Relaxed structures: F-43m InSb(110) on Pnnm CaCl2(110)

4 cells of InSb(110) on 3 of CaCl2(110), with [1-10] along [1-10]; the film is strained by −2.9% and −4.8% in the plane and +3.4% along its normal. The learned potential PET-MAD placed the film on the substrate, for up to three pairs of terminations. DFT then relaxed up to 6 Å on each side of the interface, with the rest of the substrate held and the rest of the film rigid, and the same atoms of each slab alone.

The interface (30 Ca, 60 Cl, 40 In and 40 Sb atoms), relaxed in r2SCAN+rVV10:
170
Lattice="0 8.9644 0 -12.4273 0 0 0 0 60.48" pbc="T T F"
Cl -8.287 4.214 7.651
Cl -4.144 4.214 7.651
Cl -0.002 4.214 7.651
Cl -10.357 0.99 8.789
Cl -6.215 0.99 8.789
Cl -2.072 0.99 8.789
Ca -10.358 3.805 9.267
Ca -6.216 3.805 9.267
Ca -2.073 3.805 9.267
Ca -8.287 8.3 9.449
Ca -4.144 8.3 9.449
Ca -0.002 8.3 9.449
Cl -10.356 6.577 9.742
Cl -6.213 6.577 9.742
Cl -2.071 6.577 9.742
Cl -8.286 3.454 11.119
Cl -4.144 3.454 11.119
Cl -0.001 3.454 11.119
Cl -8.285 8.745 12.072
Cl -4.143 8.745 12.072
Cl 0 8.745 12.072
Cl -10.356 5.679 13.543
Cl -6.214 5.679 13.543
Cl -2.071 5.679 13.543
Ca -8.285 3.914 13.822
Ca -4.142 3.914 13.822
Ca 0 3.914 13.822
Ca -10.356 8.396 13.822
Ca -6.214 8.396 13.822
Ca -2.071 8.396 13.822
Cl -10.356 2.15 14.102
Cl -6.214 2.15 14.102
Cl -2.071 2.15 14.102
Cl -8.285 8.192 15.598
Cl -4.142 8.192 15.598
Cl 0 8.192 15.598
Cl -8.285 4.308 16.526
Cl -4.142 4.308 16.526
Cl 0 4.308 16.526
Cl -10.356 1.386 18.021
Cl -6.214 1.386 18.021
Cl -2.071 1.386 18.021
Ca -10.356 4.104 18.301
Ca -6.214 4.104 18.301
Ca -2.071 4.104 18.301
Ca -8.285 8.586 18.301
Ca -4.142 8.586 18.301
Ca 0 8.586 18.301
Cl -10.356 6.821 18.58
Cl -6.214 6.821 18.58
Cl -2.071 6.821 18.58
Cl -8.285 3.899 20.076
Cl -4.142 3.899 20.076
Cl 0 3.899 20.076
Cl -8.285 0.015 21.004
Cl -4.142 0.015 21.004
Cl 0 0.015 21.004
Cl -10.356 6.058 22.499
Cl -6.214 6.058 22.499
Cl -2.071 6.058 22.499
Ca -8.285 4.293 22.779
Ca -4.142 4.293 22.779
Ca 0 4.293 22.779
Ca -10.356 8.775 22.779
Ca -6.214 8.775 22.779
Ca -2.071 8.775 22.779
Cl -10.356 2.528 23.058
Cl -6.214 2.528 23.058
Cl -2.071 2.528 23.058
Cl -4.161 8.347 24.497
Cl -8.254 8.361 24.515
Cl -0.015 8.563 24.58
Cl -0.084 5.001 25.366
Cl -8.127 4.736 25.502
Cl -4.263 4.699 25.57
Cl -10.203 1.636 26.388
Cl -2.272 1.656 26.552
Cl -6.173 1.664 26.809
Ca -10.393 4.451 26.956
Ca -4.16 8.832 27.115
Ca -2.076 4.395 27.151
Ca -8.276 8.927 27.151
Ca -12.419 0.336 27.31
Ca -6.21 4.331 27.563
Cl -6.235 7.136 27.578
Cl -2.037 7.231 27.693
Cl -10.382 7.267 27.765
Cl -12.355 3.223 28.304
Cl -8.641 3.55 28.737
Cl -3.864 3.696 29.073
Sb -6.734 0.864 30.742
Sb -0.67 0.877 30.742
Sb -0.481 5.486 30.818
Sb -6.651 5.48 30.924
In -2.078 3.25 31.313
In -8.116 3.189 31.472
In -8.202 7.643 31.634
In -1.997 7.609 31.671
In -11.841 0.95 33.318
In -5.608 0.94 33.359
In -11.787 5.366 33.393
Sb -10.105 3.139 33.455
Sb -3.873 3.128 33.464
In -5.5 5.376 33.462
Sb -10.194 7.659 33.542
Sb -3.968 7.673 33.581
Sb -6.977 0.923 35.848
Sb -0.763 0.923 35.848
In -8.604 3.163 35.848
In -2.39 3.163 35.848
Sb -6.977 5.405 35.848
Sb -0.763 5.405 35.848
In -8.604 7.646 35.848
In -2.39 7.646 35.848
In -11.71 0.922 38.234
In -5.497 0.922 38.234
Sb -10.083 3.164 38.234
Sb -3.87 3.164 38.234
In -11.71 5.404 38.234
In -5.497 5.404 38.234
Sb -10.083 7.646 38.234
Sb -3.87 7.646 38.234
Sb -6.977 0.923 40.62
Sb -0.763 0.923 40.62
In -8.604 3.163 40.621
In -2.39 3.163 40.621
Sb -6.977 5.405 40.62
Sb -0.763 5.405 40.62
In -8.604 7.646 40.621
In -2.39 7.646 40.621
In -11.71 0.922 43.007
In -5.497 0.922 43.007
Sb -10.083 3.164 43.007
Sb -3.87 3.164 43.007
In -11.71 5.404 43.007
In -5.497 5.404 43.007
Sb -10.083 7.646 43.007
Sb -3.87 7.646 43.007
Sb -6.977 0.923 45.393
Sb -0.763 0.923 45.393
In -8.604 3.163 45.393
In -2.39 3.163 45.393
Sb -6.977 5.405 45.393
Sb -0.763 5.405 45.393
In -8.604 7.646 45.393
In -2.39 7.646 45.393
In -11.71 0.922 47.779
In -5.497 0.922 47.779
Sb -10.083 3.164 47.779
Sb -3.87 3.164 47.779
In -11.71 5.404 47.779
In -5.497 5.404 47.779
Sb -10.083 7.646 47.779
Sb -3.87 7.646 47.779
Sb -7.027 0.931 50.11
Sb -0.813 0.931 50.11
Sb -7.027 5.413 50.11
Sb -0.813 5.413 50.11
In -8.679 3.172 50.242
In -2.465 3.172 50.242
In -8.679 7.654 50.242
In -2.465 7.654 50.242
In -11.228 0.927 52.015
In -5.015 0.927 52.015
In -11.228 5.409 52.015
In -5.015 5.409 52.015
Sb -9.83 3.168 52.852
Sb -3.617 3.168 52.852
Sb -9.83 7.65 52.852
Sb -3.617 7.65 52.852

The strained slab of F-43m InSb(110) alone (40 In and 40 Sb atoms), relaxed in r2SCAN+rVV10:
80
Lattice="0 8.9644 0 -12.4273 0 0 0 0 35.84" pbc="T T F"
Sb -6.729 0.927 6.86
Sb -0.515 0.927 6.86
Sb -6.729 5.41 6.86
Sb -0.515 5.41 6.86
In -8.132 3.168 7.711
In -1.918 3.169 7.711
In -8.132 7.651 7.711
In -1.918 7.651 7.711
In -11.808 0.928 9.473
In -5.594 0.928 9.473
In -11.808 5.41 9.473
In -5.594 5.41 9.473
Sb -10.147 3.169 9.622
Sb -3.933 3.169 9.622
Sb -10.147 7.651 9.622
Sb -3.933 7.651 9.622
Sb -6.981 0.924 11.954
Sb -0.767 0.924 11.954
In -8.608 3.164 11.954
In -2.394 3.164 11.954
Sb -6.981 5.406 11.954
Sb -0.767 5.406 11.954
In -8.608 7.646 11.954
In -2.394 7.646 11.954
In -11.715 0.923 14.341
In -5.501 0.923 14.341
Sb -10.088 3.165 14.34
Sb -3.874 3.165 14.34
In -11.715 5.405 14.341
In -5.501 5.405 14.341
Sb -10.088 7.647 14.34
Sb -3.874 7.647 14.34
Sb -6.981 0.924 16.726
Sb -0.767 0.924 16.726
In -8.608 3.164 16.727
In -2.394 3.164 16.727
Sb -6.981 5.406 16.726
Sb -0.767 5.406 16.726
In -8.608 7.646 16.727
In -2.394 7.646 16.727
In -11.715 0.923 19.113
In -5.501 0.923 19.113
Sb -10.088 3.165 19.113
Sb -3.874 3.165 19.113
In -11.715 5.405 19.113
In -5.501 5.405 19.113
Sb -10.088 7.647 19.113
Sb -3.874 7.647 19.113
Sb -6.981 0.924 21.499
Sb -0.767 0.924 21.499
In -8.608 3.164 21.499
In -2.394 3.164 21.499
Sb -6.981 5.406 21.499
Sb -0.767 5.406 21.499
In -8.608 7.646 21.499
In -2.394 7.646 21.499
In -11.715 0.923 23.885
In -5.501 0.923 23.885
Sb -10.088 3.165 23.885
Sb -3.874 3.165 23.885
In -11.715 5.405 23.885
In -5.501 5.405 23.885
Sb -10.088 7.647 23.885
Sb -3.874 7.647 23.885
Sb -7.031 0.932 26.216
Sb -0.818 0.932 26.216
Sb -7.031 5.414 26.216
Sb -0.818 5.414 26.216
In -8.683 3.173 26.348
In -2.47 3.173 26.348
In -8.683 7.655 26.348
In -2.47 7.655 26.348
In -11.233 0.928 28.121
In -5.019 0.928 28.121
In -11.233 5.41 28.121
In -5.019 5.41 28.121
Sb -9.835 3.169 28.958
Sb -3.621 3.169 28.958
Sb -9.835 7.651 28.958
Sb -3.621 7.651 28.958
